Relaxed structures: I-43d Cu15Si4(110) on P6/mmm ZrB2(0001)

2 cells of Cu15Si4(110) on 15 of ZrB2(0001), with [1-11] along [5-4-10]; the film is strained by +1.0% and −1.0% in the plane and +0.2% along its normal. The learned potential PET-MAD placed the film on the substrate, for up to three pairs of terminations. DFT then relaxed up to 6 Å on each side of the interface, with the rest of the substrate held and the rest of the film rigid, and the same atoms of each slab alone.

The strained slab of I-43d Cu15Si4(110) alone (120 Cu and 32 Si atoms), relaxed in r2SCAN+rVV10:
152
Lattice="-1.5823 8.2218 0 -15.8228 0 0 0 0 25.92" pbc="T T F"
Cu -2.982 2.691 6.603
Cu -10.009 2.836 6.61
Cu -11.682 6.803 6.602
Cu -2.886 6.944 6.61
Cu -4.39 0.605 6.732
Cu -13.091 4.715 6.73
Si -15.874 0.735 6.802
Si -8.755 4.847 6.801
Cu -14.489 2.651 6.875
Cu -7.371 6.764 6.876
Cu -11.289 0.734 7.069
Cu -4.169 4.845 7.066
Si -8.899 0.651 7.278
Si -5.308 2.69 7.259
Si -1.778 4.76 7.276
Si -14.009 6.799 7.258
Cu -7.776 2.745 7.629
Cu -16.478 6.855 7.634
Si -12.229 2.762 7.765
Si -5.108 6.873 7.763
Cu -13.609 0.637 7.941
Cu -2.194 0.63 7.897
Cu -10.898 4.743 7.899
Cu -6.489 4.75 7.939
Cu -0.861 2.681 8.024
Cu -9.563 6.793 8.028
Cu -6.579 0.68 8.078
Cu -15.281 4.789 8.075
Cu -9.933 2.154 8.92
Cu -3.419 3.362 8.854
Cu -2.813 6.261 8.92
Cu -12.122 7.467 8.853
Cu -4.329 1.016 9.139
Cu -13.034 5.122 9.14
Cu -15.909 0.564 9.198
Cu -8.788 4.673 9.197
Cu -14.118 2.774 9.324
Cu -6.996 6.888 9.324
Cu -5.762 2.93 9.618
Cu -14.465 7.038 9.618
Cu -8.521 0.226 9.792
Cu -12.011 1.185 9.799
Cu -1.397 4.335 9.79
Cu -4.893 5.299 9.801
Si -2.133 1.802 10.115
Si -10.836 5.912 10.117
Cu -11.497 3.567 10.187
Cu -4.375 7.68 10.185
Cu -8.013 2.538 10.428
Cu -16.716 6.65 10.428
Si -6.233 0.681 10.64
Si -14.936 4.791 10.64
Si -14.125 0.656 10.729
Si -7.005 4.768 10.73
Cu -15.888 2.553 11.042
Cu -8.767 6.664 11.041
Si -10.094 1.826 11.307
Cu -3.504 3.626 11.268
Si -2.974 5.938 11.306
Cu -12.207 7.736 11.268
Cu -0.716 0.23 11.537
Cu -9.418 4.341 11.537
Cu -4.058 1.222 11.586
Cu -12.761 5.332 11.586
Cu -13.589 2.948 11.738
Cu -6.468 7.059 11.737
Cu -6.243 2.843 12.057
Cu -14.946 6.954 12.057
Cu -8.071 0.519 12.224
Cu -0.951 4.63 12.224
Cu -12.217 0.989 12.384
Cu -5.097 5.1 12.384
Cu -2.052 2.16 12.561
Cu -10.754 6.271 12.561
Cu -11.288 3.345 12.721
Cu -4.168 7.456 12.721
Cu -14.55 0.774 13.066
Cu -7.43 4.885 13.066
Cu -5.742 0.736 13.24
Cu -8.693 2.692 13.247
Cu -14.445 4.846 13.24
Cu -1.573 6.803 13.247
Si -4.319 2.846 13.493
Si -13.021 6.957 13.493
Cu -10.107 0.715 13.596
Cu -2.987 4.826 13.596
Cu -15.742 2.836 13.748
Cu -8.621 6.947 13.748
Si -0.979 0.624 14.083
Si -13.241 2.679 14.094
Si -9.681 4.734 14.083
Si -6.121 6.79 14.094
Cu -3.473 0.785 14.427
Cu -12.176 4.896 14.427
Si -7.882 0.797 14.637
Cu -6.523 2.766 14.559
Si -16.585 4.908 14.637
Cu -15.226 6.877 14.559
Cu -12.219 0.62 14.922
Cu -2.218 2.824 14.926
Cu -5.099 4.731 14.922
Cu -10.921 6.935 14.926
Cu -10.993 2.846 15.156
Cu -3.873 6.957 15.156
Cu -14.88 1.302 15.444
Cu -7.76 5.413 15.444
Cu -5.567 0.132 15.638
Cu -14.269 4.243 15.638
Cu -8.659 3.086 15.731
Cu -1.539 7.196 15.731
Cu -4.478 2.555 15.967
Cu -13.18 6.666 15.967
Cu -9.775 0.819 16.105
Cu -2.655 4.93 16.105
Cu -1.39 0.916 16.347
Cu -10.092 5.027 16.347
Cu -12.968 2.296 16.519
Cu -16.309 3.266 16.53
Cu -5.848 6.407 16.519
Cu -9.188 7.377 16.53
Cu -7.12 1.574 16.849
Si -6.527 3.898 16.791
Cu -15.823 5.685 16.849
Si -15.23 8.008 16.791
Cu -3.599 0.448 17.311
Cu -12.301 4.558 17.311
Si -10.671 2.746 17.593
Si -3.551 6.857 17.593
Cu -11.572 0.45 17.736
Si -2.69 2.782 17.665
Cu -4.452 4.561 17.736
Si -11.393 6.893 17.665
Cu -14.998 1.571 17.993
Cu -7.878 5.682 17.993
Si -14.464 3.96 18.129
Si -7.343 8.071 18.129
Cu -8.49 3.278 18.242
Cu -17.193 7.389 18.242
Cu -4.989 2.184 18.317
Cu -13.692 6.295 18.317
Cu -9.311 0.964 18.503
Cu -2.191 5.075 18.503
Cu -1.532 0.868 18.701
Cu -10.234 4.979 18.701
Cu -12.748 2.407 18.857
Cu -5.627 6.518 18.857
Cu -0.727 3.211 18.983
Cu -9.429 7.322 18.983
Cu -6.389 4.045 19.147
Cu -15.091 8.156 19.147
Cu -7.085 1.494 19.299
Cu -15.787 5.605 19.299

The interface (120 B, 120 Cu, 32 Si and 60 Zr atoms), relaxed in r2SCAN+rVV10:
332
Lattice="-1.5823 8.2218 0 -15.8228 0 0 0 0 40.32" pbc="T T F"
B -14.241 0.911 6.715
B -11.076 0.911 6.715
B -7.912 0.911 6.715
B -4.747 0.911 6.715
B -1.583 0.911 6.715
B -15.821 1.825 6.715
B -12.656 1.825 6.715
B -9.492 1.825 6.715
B -6.327 1.825 6.715
B -3.162 1.825 6.715
B -15.823 3.652 6.715
B -12.659 3.652 6.715
B -9.494 3.652 6.715
B -6.33 3.652 6.715
B -3.165 3.652 6.715
B -14.238 4.566 6.715
B -11.074 4.566 6.715
B -7.909 4.566 6.715
B -4.745 4.566 6.715
B -1.58 4.566 6.715
B -14.241 6.392 6.715
B -11.076 6.392 6.715
B -7.912 6.392 6.715
B -4.747 6.392 6.715
B -1.583 6.392 6.715
B -15.821 7.306 6.715
B -12.656 7.306 6.715
B -9.492 7.306 6.715
B -6.327 7.306 6.715
B -3.162 7.306 6.715
Zr -14.241 2.739 8.349
Zr -11.076 2.739 8.349
Zr -7.912 2.739 8.349
Zr -4.747 2.739 8.349
Zr -1.583 2.739 8.349
Zr -15.823 5.479 8.349
Zr -12.659 5.479 8.349
Zr -9.494 5.479 8.349
Zr -6.33 5.479 8.349
Zr -3.165 5.479 8.349
Zr -14.241 8.22 8.349
Zr -11.076 8.22 8.349
Zr -7.912 8.22 8.349
Zr -4.747 8.22 8.349
Zr -1.583 8.22 8.349
B -14.241 0.913 10.137
B -11.076 0.913 10.137
B -7.911 0.913 10.137
B -4.747 0.913 10.137
B -1.582 0.913 10.137
B -15.823 1.826 10.137
B -12.658 1.826 10.137
B -9.494 1.826 10.137
B -6.329 1.826 10.137
B -3.165 1.826 10.137
B -15.823 3.653 10.137
B -12.658 3.653 10.137
B -9.494 3.653 10.137
B -6.329 3.653 10.137
B -3.165 3.653 10.137
B -14.241 4.566 10.137
B -11.076 4.566 10.137
B -7.912 4.566 10.137
B -4.747 4.566 10.137
B -1.582 4.566 10.137
B -14.241 6.394 10.137
B -11.076 6.394 10.137
B -7.911 6.394 10.137
B -4.747 6.394 10.137
B -1.582 6.394 10.137
B -15.823 7.307 10.137
B -12.658 7.307 10.137
B -9.494 7.307 10.137
B -6.329 7.307 10.137
B -3.165 7.307 10.137
Zr -12.658 0 11.902
Zr -9.494 0 11.902
Zr -6.329 0 11.902
Zr -3.165 0 11.902
Zr 0 0 11.902
Zr -14.241 2.741 11.902
Zr -11.076 2.741 11.902
Zr -7.911 2.741 11.902
Zr -4.747 2.741 11.902
Zr -1.582 2.741 11.902
Zr -15.823 5.481 11.902
Zr -12.658 5.481 11.902
Zr -9.494 5.481 11.902
Zr -6.329 5.481 11.902
Zr -3.165 5.481 11.902
B -14.241 0.913 13.675
B -11.076 0.913 13.675
B -7.911 0.913 13.675
B -4.747 0.913 13.675
B -1.582 0.913 13.675
B -15.823 1.827 13.675
B -12.658 1.827 13.675
B -9.494 1.827 13.675
B -6.329 1.827 13.675
B -3.165 1.827 13.675
B -15.823 3.654 13.675
B -12.658 3.654 13.675
B -9.494 3.654 13.675
B -6.329 3.654 13.675
B -3.165 3.654 13.675
B -14.241 4.568 13.675
B -11.076 4.568 13.675
B -7.911 4.568 13.675
B -4.747 4.568 13.675
B -1.582 4.568 13.675
B -14.241 6.395 13.675
B -11.076 6.395 13.675
B -7.911 6.395 13.675
B -4.747 6.395 13.675
B -1.582 6.395 13.675
B -15.823 7.308 13.675
B -12.658 7.308 13.675
B -9.494 7.308 13.675
B -6.329 7.308 13.675
B -3.165 7.308 13.675
Zr -9.492 0.011 15.441
Zr -14.238 2.727 15.434
Zr -11.07 2.74 15.439
Zr -1.588 2.732 15.444
Zr -15.825 5.47 15.432
Zr -12.654 5.477 15.429
Zr -9.489 5.484 15.445
Zr -14.236 8.217 15.431
Zr -1.587 8.214 15.442
Zr -6.322 0.009 15.451
Zr -3.163 0.004 15.456
Zr -4.744 2.742 15.459
Zr -7.91 2.753 15.456
Zr -6.326 5.487 15.456
Zr -3.168 5.477 15.45
B -14.225 0.885 17.192
B -11.084 0.922 17.215
B -7.913 0.936 17.226
B -1.582 0.911 17.249
B -15.832 1.81 17.21
B -12.638 1.804 17.212
B -9.497 1.848 17.239
B -6.327 1.844 17.233
B -15.828 3.627 17.193
B -12.637 3.634 17.192
B -3.16 3.646 17.236
B -9.492 3.667 17.247
B -6.333 3.668 17.249
B -14.232 4.54 17.177
B -1.583 4.545 17.212
B -11.068 4.564 17.202
B -7.913 4.582 17.248
B -4.753 4.577 17.239
B -14.238 6.381 17.185
B -11.084 6.412 17.191
B -7.906 6.406 17.214
B -4.742 6.408 17.248
B -1.575 6.377 17.203
B -15.812 7.283 17.186
B -12.666 7.313 17.192
B -9.498 7.331 17.204
B -6.309 7.32 17.246
B -3.165 7.308 17.233
B -4.725 0.921 17.252
B -3.154 1.82 17.261
Zr -14.228 2.698 18.831
Zr -9.552 0.033 18.899
Zr -15.789 5.421 18.885
Zr -12.655 5.451 18.853
Zr -3.156 5.482 18.922
Zr -9.539 5.561 18.919
Zr -17.345 8.183 18.885
Zr -7.904 8.215 18.896
Zr -7.894 2.735 19.011
Zr -11.078 2.78 19.02
Zr -4.741 2.771 18.956
Zr -1.586 2.767 19.029
Zr -6.335 5.519 18.981
Zr -14.254 8.13 18.98
Zr -3.098 0.002 19.077
Cu -8.025 0.041 21.022
Cu -6.039 1.652 21.006
Cu -0.771 1.149 21.139
Si -15.422 3.28 21.13
Cu -8.919 4.297 21.123
Cu -1.395 4.876 21.075
Si -7.979 6.429 21.104
Si -11.55 0.923 21.234
Cu -14.098 1.071 21.224
Cu -12.988 3.343 21.215
Si -11.265 4.875 21.163
Cu -14.061 5.569 21.199
Cu -2.59 6.937 21.192
Si -16.066 6.99 21.177
Cu -12.051 7.069 21.166
Cu -3.558 1.806 21.362
Si -3.706 4.061 21.369
Cu -6.454 4.186 21.433
Cu -4.821 6.063 21.438
Cu -6.309 7.919 21.389
Si -8.053 2.264 21.96
Cu -10.519 2.782 22.052
Si -2.479 0.055 22.348
Cu -1.529 2.908 22.494
Cu -9.86 6.254 22.592
Cu -14.475 7.445 22.809
Cu -9.557 0.572 22.888
Cu -6.671 0.074 23.02
Cu -15.513 4.786 22.951
Cu -12.721 1.826 23.087
Cu -5.846 2.562 23.164
Cu -2.576 5.261 23.18
Cu -1.615 8.096 23.175
Cu -7.227 6.007 23.273
Cu -15.094 2.36 23.488
Cu -8.833 4 23.523
Cu -12.154 6.505 23.532
Cu -3.533 2.96 23.726
Cu -13.057 4.272 23.658
Cu -4.988 4.945 23.744
Cu -4.3 0.481 23.815
Cu -11.436 0.383 24.415
Cu -7.843 1.804 24.36
Cu -3.825 7.088 24.352
Cu -1.75 1.292 24.526
Cu -10.938 2.864 24.456
Cu -16.508 6.22 24.486
Si -1.234 3.711 24.672
Si -9.957 7.605 24.677
Cu -14.049 0.281 24.824
Cu -10.527 5.244 24.814
Cu -6.913 4.112 24.958
Si -14.021 6.484 25.069
Si -6.01 6.567 25.244
Si -5.2 2.389 25.348
Si -13.195 2.478 25.278
Cu -6.194 0.161 25.516
Cu -14.911 4.331 25.458
Cu -2.668 5.337 25.724
Cu -9.649 1.22 25.835
Cu -8.358 6.004 25.831
Si -1.951 7.756 25.81
Si -9.059 3.554 25.874
Cu -15.553 1.989 25.968
Cu -3.008 2.919 26.146
Cu -11.815 7.053 26.065
Cu -3.886 0.598 26.256
Cu -12.588 4.709 26.256
Cu -12.373 0.496 26.589
Cu -5.253 4.607 26.589
Cu -7.08 2.283 26.755
Cu -15.783 6.393 26.755
Cu -11.227 2.753 26.916
Cu -4.107 6.864 26.916
Cu -1.061 3.924 27.092
Cu -9.764 8.035 27.092
Cu -1.595 0.998 27.252
Cu -10.298 5.109 27.252
Cu -13.56 2.538 27.597
Cu -6.439 6.649 27.597
Cu -14.823 0.344 27.779
Cu -4.752 2.499 27.771
Cu -7.703 4.455 27.779
Cu -13.454 6.61 27.771
Si -10.448 0.499 28.025
Si -3.328 4.61 28.025
Cu -9.117 2.478 28.127
Cu -1.996 6.589 28.127
Cu -6.049 0.489 28.279
Cu -14.751 4.6 28.279
Si -3.565 0.355 28.604
Si -15.812 2.382 28.552
Si -12.267 4.466 28.604
Si -8.692 6.493 28.552
Cu -2.479 2.553 28.957
Cu -11.182 6.664 28.957
Cu -12.635 0.386 29.125
Cu -5.515 4.497 29.125
Si -6.899 2.564 29.184
Si -15.601 6.675 29.184
Cu -8.324 0.484 29.41
Cu -1.204 4.595 29.41
Cu -11.275 2.405 29.453
Cu -4.155 6.516 29.453
Cu -1.302 0.481 29.666
Cu -10.004 4.592 29.666
Cu -13.897 3.035 29.977
Cu -6.776 7.146 29.977
Cu -4.602 1.982 30.158
Cu -13.305 6.093 30.158
Cu -14.794 0.704 30.251
Cu -7.674 4.815 30.251
Cu -10.541 0.265 30.486
Cu -3.42 4.376 30.486
Cu -8.829 2.551 30.61
Cu -1.709 6.662 30.61
Cu -16.274 2.669 30.816
Cu -9.154 6.78 30.816
Cu -3.305 0.029 31.024
Cu -6.624 0.897 31.024
Cu -12.007 4.14 31.024
Cu -15.326 5.007 31.024
Si -12.649 1.51 31.333
Si -5.529 5.621 31.333
Cu -6.214 3.294 31.538
Cu -14.917 7.405 31.538
Cu -2.627 2.287 31.905
Cu -11.33 6.398 31.905
Si -0.958 0.439 32.112
Si -9.66 4.55 32.112
Si -8.865 0.455 32.269
Cu -10.576 2.271 32.302
Si -1.745 4.566 32.269
Cu -3.456 6.381 32.302
Cu -13.999 3.373 32.48
Cu -6.879 7.484 32.48
Si -4.794 1.636 32.606
Si -13.496 5.747 32.606
Cu -14.584 0.988 32.733
Cu -7.463 5.098 32.733
Cu -4.178 3.993 32.773
Cu -12.88 8.104 32.773
Cu -8.249 2.765 32.941
Cu -16.951 6.876 32.941
Cu -0.517 2.635 33.196
Cu -9.22 6.746 33.196
Cu -3.024 0.176 33.364
Cu -6.846 0.859 33.44
Cu -11.726 4.287 33.364
Cu -15.549 4.97 33.44
Cu -12.513 1.897 33.666
Cu -5.393 6.008 33.666

The strained slab of I-43d Cu15Si4(110) alone (120 Cu and 32 Si atoms), relaxed in r2SCAN+rVV10:
152
Lattice="-1.5823 8.2218 0 -15.8228 0 0 0 0 26.88" pbc="T T F"
Cu -5.745 2.731 6.943
Cu -14.45 6.851 6.944
Cu -9.054 0.377 7.338
Cu -1.934 4.486 7.341
Cu -0.313 0.556 7.367
Cu -9.018 4.67 7.368
Cu -3.363 2.415 7.469
Cu -12.069 6.529 7.47
Cu -4.831 0.445 7.643
Si -14.878 2.579 7.573
Cu -13.539 4.56 7.645
Si -7.757 6.689 7.573
Si -11.441 0.391 7.94
Cu -10.258 2.535 7.864
Si -4.32 4.497 7.941
Cu -3.138 6.644 7.864
Si -7.886 2.447 8.005
Si -16.588 6.558 8.006
Cu -13.887 0.467 8.343
Cu -6.766 4.577 8.333
Si -2.529 0.456 8.544
Si -11.233 4.569 8.543
Cu -12.602 2.478 8.639
Cu -5.481 6.586 8.644
Cu -1.193 2.43 8.688
Cu -9.896 6.545 8.687
Cu -6.98 0.374 8.841
Cu -15.686 4.483 8.845
Cu -5.657 2.499 9.253
Cu -14.357 6.605 9.252
Cu -9.559 0.924 9.581
Cu -2.439 5.036 9.584
Cu -8.898 3.962 9.663
Cu -1.779 8.075 9.664
Cu -3.325 2.726 9.927
Cu -12.027 6.838 9.929
Cu -14.875 2.335 9.965
Cu -7.757 6.445 9.964
Cu -4.396 0.376 10.119
Cu -13.096 4.487 10.12
Cu -11.89 0.584 10.33
Cu -4.769 4.695 10.332
Cu -10.973 2.921 10.546
Cu -3.853 7.031 10.548
Cu -7.647 1.967 10.618
Cu -16.35 6.081 10.618
Si -1.12 3.551 10.908
Si -9.822 7.663 10.907
Cu -1.773 1.193 10.97
Cu -10.473 5.304 10.968
Cu -14.105 0.159 11.197
Cu -6.984 4.268 11.197
Si -13.098 2.409 11.51
Si -5.199 2.425 11.533
Si -13.901 6.538 11.533
Si -5.978 6.52 11.509
Cu -6.178 0.197 11.825
Cu -14.881 4.31 11.823
Cu -9.661 1.236 12.027
Cu -2.539 5.348 12.028
Si -9.079 3.565 12.075
Si -1.958 7.677 12.076
Cu -15.514 1.966 12.294
Cu -8.393 6.075 12.294
Cu -3.014 2.946 12.377
Cu -11.715 7.055 12.378
Cu -3.857 0.588 12.508
Cu -12.56 4.699 12.508
Cu -12.345 0.485 12.84
Cu -5.224 4.596 12.84
Cu -7.052 2.272 13.007
Cu -15.754 6.383 13.007
Cu -11.198 2.743 13.167
Cu -4.078 6.853 13.167
Cu -1.033 3.913 13.343
Cu -9.735 8.024 13.343
Cu -1.567 0.987 13.504
Cu -10.269 5.098 13.504
Cu -13.531 2.527 13.848
Cu -6.411 6.638 13.848
Cu -14.794 0.334 14.03
Cu -4.723 2.489 14.023
Cu -7.674 4.445 14.03
Cu -13.426 6.6 14.023
Si -10.42 0.489 14.276
Si -3.3 4.599 14.276
Cu -9.088 2.468 14.379
Cu -1.968 6.579 14.379
Cu -6.02 0.478 14.531
Cu -14.723 4.589 14.531
Si -15.783 2.372 14.803
Si -8.663 6.482 14.803
Si -3.536 0.345 14.855
Si -12.239 4.456 14.855
Cu -2.45 2.543 15.209
Cu -11.153 6.654 15.209
Cu -12.606 0.375 15.376
Si -6.87 2.553 15.435
Cu -5.486 4.486 15.376
Si -15.573 6.664 15.435
Cu -8.296 0.474 15.661
Cu -11.247 2.394 15.704
Cu -1.175 4.585 15.661
Cu -4.127 6.505 15.704
Cu -1.273 0.471 15.918
Cu -9.976 4.582 15.918
Cu -13.868 3.025 16.228
Cu -6.748 7.136 16.228
Cu -4.573 1.972 16.41
Cu -13.276 6.083 16.41
Cu -14.765 0.693 16.503
Cu -7.645 4.804 16.503
Cu -10.512 0.254 16.737
Cu -3.392 4.365 16.737
Cu -8.8 2.54 16.861
Cu -1.68 6.651 16.861
Cu -16.246 2.659 17.068
Cu -9.125 6.77 17.068
Cu -3.276 0.018 17.276
Cu -6.595 0.886 17.275
Cu -11.979 4.129 17.276
Cu -15.298 4.997 17.275
Si -12.62 1.5 17.585
Si -5.5 5.611 17.585
Cu -6.186 3.284 17.789
Cu -14.888 7.395 17.789
Cu -2.599 2.277 18.157
Cu -11.301 6.388 18.157
Si -0.929 0.429 18.364
Si -9.631 4.54 18.364
Si -8.836 0.445 18.52
Si -1.716 4.556 18.52
Cu -10.547 2.26 18.553
Cu -3.427 6.371 18.553
Cu -13.97 3.363 18.732
Cu -6.85 7.473 18.732
Si -4.765 1.625 18.858
Si -13.468 5.736 18.858
Cu -14.555 0.977 18.985
Cu -4.149 3.982 19.024
Cu -7.435 5.088 18.985
Cu -12.851 8.093 19.024
Cu -8.22 2.754 19.193
Cu -16.923 6.865 19.193
Cu -16.311 2.624 19.447
Cu -9.191 6.735 19.447
Cu -2.995 0.165 19.615
Cu -11.698 4.276 19.615
Cu -6.817 0.848 19.692
Cu -15.52 4.959 19.692
Cu -12.484 1.887 19.918
Cu -5.364 5.998 19.918
